Relaxed crystal structures

DyTiO3Cl (C2/m), relaxed in r2SCAN+rVV10:
{"group": "C2/m", "cell": {"a": 9.721, "b": 3.877, "c": 9.763, "beta": 106.95}, "sites": [["Dy", "4i", 0.2203, 0, 0.2027], ["Ti", "4i", 0.3813, 0, 0.5701], ["O", "4i", 0.1676, 0, 0.4349], ["O", "4i", 0.3517, 0, 0.7499], ["O", "4i", 0.4212, 0, 0.3751], ["Cl", "4i", 0.1122, 0, 0.9028]]}

KTiIO6 (P312), relaxed in r2SCAN+rVV10:
{"group": "P312", "cell": {"a": 5.159, "c": 5.821}, "sites": [["K", "1a", 0, 0, 0], ["Ti", "1d", "1/3", "2/3", 0.5], ["I", "1f", "2/3", "1/3", 0.5], ["O", "6l", 0.392, 0.3798, 0.3162]]}

LiTiIO6 (R-3), relaxed in r2SCAN+rVV10:
{"group": "R-3", "cell": {"a": 5.094, "c": 28.234}, "sites": [["Li", "6c", 0, 0, 0.6831], ["Ti", "6c", 0, 0, 0.4257], ["I", "6c", 0, 0, 0.0804], ["O", "18f", 0.2923, 0.9607, 0.0449], ["O", "18f", 0.0265, 0.7148, 0.1195]]}

Li2TiCl6 (R-3), relaxed in r2SCAN+rVV10:
{"group": "R-3", "cell": {"a": 6.157, "c": 17.191}, "sites": [["Ti", "3a", 0, 0, 0], ["Li", "6c", 0, 0, 0.3324], ["Cl", "18f", 0.3108, -0.0023, 0.0788]]}

NaLiTiCl6 (R-3), relaxed in r2SCAN+rVV10:
{"group": "R-3", "cell": {"a": 6.287, "c": 35.094}, "sites": [["Na", "6c", 0, 0, 0.6751], ["Li", "6c", 0, 0, 0.4221], ["Ti", "6c", 0, 0, 0.0908], ["Cl", "18f", 0.2899, 0.9693, 0.0469], ["Cl", "18f", -0.0014, 0.6927, 0.1244]]}

Na2Li4Ti3Cl18 (R-3), relaxed in r2SCAN+rVV10:
{"group": "R-3", "cell": {"a": 6.317, "c": 51.835}, "sites": [["Ti", "3a", 0, 0, 0], ["Li", "6c", 0, 0, 0.6665], ["Na", "6c", 0, 0, 0.7792], ["Ti", "6c", 0, 0, 0.1113], ["Li", "6c", 0, 0, 0.4446], ["Cl", "18f", 0.6931, 0.0014, 0.0258], ["Cl", "18f", 0.2944, 0.9839, 0.0849], ["Cl", "18f", 0.0246, 0.7123, 0.1381]]}

GaTi6VO16 (Pm), relaxed in r2SCAN+rVV10:
{"group": "Pm", "cell": {"a": 6.419, "b": 5.887, "c": 6.52, "beta": 90.01}, "sites": [["Ga", "1a", 0, 0, 0], ["Ti", "1a", 0.4951, 0, 0.5032], ["Ti", "1b", 0.4951, 0.5, 0.509], ["Ti", "2c", 0.501, 0.2464, 0.0059], ["Ti", "2c", 0.9951, 0.2512, 0.5373], ["V", "1b", 0.0048, 0.5, 0.0444], ["O", "1a", 0.1897, 0, 0.507], ["O", "1a", 0.3013, 0, 0.0116], ["O", "1a", 0.6951, 0, 0.0116], ["O", "1a", 0.801, 0, 0.5071], ["O", "1b", 0.1916, 0.5, 0.5096], ["O", "1b", 0.2926, 0.5, 0.0099], ["O", "1b", 0.6955, 0.5, 0.0098], ["O", "1b", 0.7997, 0.5, 0.5091], ["O", "2c", 0.4958, 0.249, 0.7053], ["O", "2c", 0.4956, 0.2511, 0.3129], ["O", "2c", 0.9955, 0.2591, 0.816], ["O", "2c", 0.996, 0.2658, 0.1997]]}

GaTi4VO12 (Pmma), relaxed in r2SCAN+rVV10:
{"group": "Pmma", "cell": {"a": 6.492, "b": 2.922, "c": 19.278}, "sites": [["Ga", "2e", 0.25, 0, 0.0826], ["Ti", "2e", 0.25, 0, 0.413], ["Ti", "2e", 0.25, 0, 0.7514], ["Ti", "2f", 0.25, 0.5, 0.2428], ["Ti", "2f", 0.25, 0.5, 0.5812], ["V", "2f", 0.25, 0.5, 0.9204], ["O", "2f", 0.25, 0.5, 0.0138], ["O", "2f", 0.25, 0.5, 0.1453], ["O", "2f", 0.25, 0.5, 0.3498], ["O", "2f", 0.25, 0.5, 0.482], ["O", "2f", 0.25, 0.5, 0.6883], ["O", "2f", 0.25, 0.5, 0.8216], ["O", "4i", 0.0532, 0, 0.2467], ["O", "4i", 0.0543, 0, 0.5849], ["O", "4i", 0.0636, 0, 0.9189]]}

GaTi2VO8 (Cmce), relaxed in r2SCAN+rVV10:
{"group": "Cmce", "cell": {"a": 5.887, "b": 25.307, "c": 6.555}, "sites": [["Ga", "8e", 0.25, 0.0604, 0.25], ["Ti", "8e", 0.25, 0.3125, 0.25], ["Ti", "8f", 0, 0.1826, 0.2456], ["V", "8f", 0, 0.0609, 0.7093], ["O", "8f", 0, 0.0095, 0.2332], ["O", "8f", 0, 0.109, 0.2417], ["O", "8f", 0, 0.1336, 0.7621], ["O", "8f", 0, 0.2343, 0.7483], ["O", "16g", 0.2317, 0.061, 0.5567], ["O", "16g", 0.2464, 0.1864, 0.4459]]}

GaTi2VO8 (Pc), relaxed in r2SCAN+rVV10:
{"group": "Pc", "cell": {"a": 8.989, "b": 5.485, "c": 4.826, "beta": 89.88}, "sites": [["V", "2a", 0, 0.1783, 0.25], ["Ga", "2a", 0.2477, 0.6702, 0.2434], ["Ti", "2a", 0.485, 0.1752, 0.2441], ["Ti", "2a", 0.741, 0.6825, 0.2478], ["O", "2a", 0.1056, 0.1154, 0.562], ["O", "2a", 0.1215, 0.3714, 0.0846], ["O", "2a", 0.3807, 0.1085, 0.9149], ["O", "2a", 0.3564, 0.3897, 0.4079], ["O", "2a", 0.6133, 0.1168, 0.5717], ["O", "2a", 0.6356, 0.3855, 0.0739], ["O", "2a", 0.8848, 0.1175, 0.9224], ["O", "2a", 0.8696, 0.3729, 0.3997]]}

GaTi2VO8 (Pc), relaxed in r2SCAN+rVV10:
{"group": "Pc", "cell": {"a": 17.973, "b": 5.481, "c": 4.823, "beta": 89.82}, "sites": [["V", "2a", 0, 0.1799, 0.25], ["Ga", "2a", 0.1241, 0.6757, 0.2459], ["V", "2a", 0.2434, 0.1751, 0.2537], ["Ga", "2a", 0.3681, 0.6696, 0.2495], ["Ti", "2a", 0.4866, 0.1743, 0.2501], ["Ti", "2a", 0.6147, 0.6762, 0.2476], ["Ti", "2a", 0.7425, 0.1779, 0.2464], ["Ti", "2a", 0.8702, 0.6834, 0.2491], ["O", "2a", 0.0521, 0.1147, 0.5643], ["O", "2a", 0.0608, 0.3752, 0.0877], ["O", "2a", 0.1866, 0.1067, 0.9353], ["O", "2a", 0.1777, 0.3816, 0.4011], ["O", "2a", 0.2962, 0.1181, 0.5701], ["O", "2a", 0.3046, 0.3687, 0.0908], ["O", "2a", 0.4342, 0.1084, 0.9211], ["O", "2a", 0.4222, 0.3897, 0.4137], ["O", "2a", 0.551, 0.1175, 0.5774], ["O", "2a", 0.5617, 0.3838, 0.0808], ["O", "2a", 0.6895, 0.1153, 0.9145], ["O", "2a", 0.6789, 0.3838, 0.4185], ["O", "2a", 0.8063, 0.1154, 0.5738], ["O", "2a", 0.8174, 0.3864, 0.0762], ["O", "2a", 0.9421, 0.1184, 0.9256], ["O", "2a", 0.9343, 0.3727, 0.402]]}

GaTi2VO8 (P2/c), relaxed in r2SCAN+rVV10:
{"group": "P2/c", "cell": {"a": 9.004, "b": 5.494, "c": 4.829, "beta": 89.91}, "sites": [["V", "2e", 0, 0.1801, 0.25], ["Ga", "2f", 0.5, 0.1653, 0.25], ["Ti", "4g", 0.2602, 0.6786, 0.2458], ["O", "4g", 0.1104, 0.1182, 0.5687], ["O", "4g", 0.1259, 0.3715, 0.0927], ["O", "4g", 0.3825, 0.1145, 0.9186], ["O", "4g", 0.3596, 0.3894, 0.4186]]}
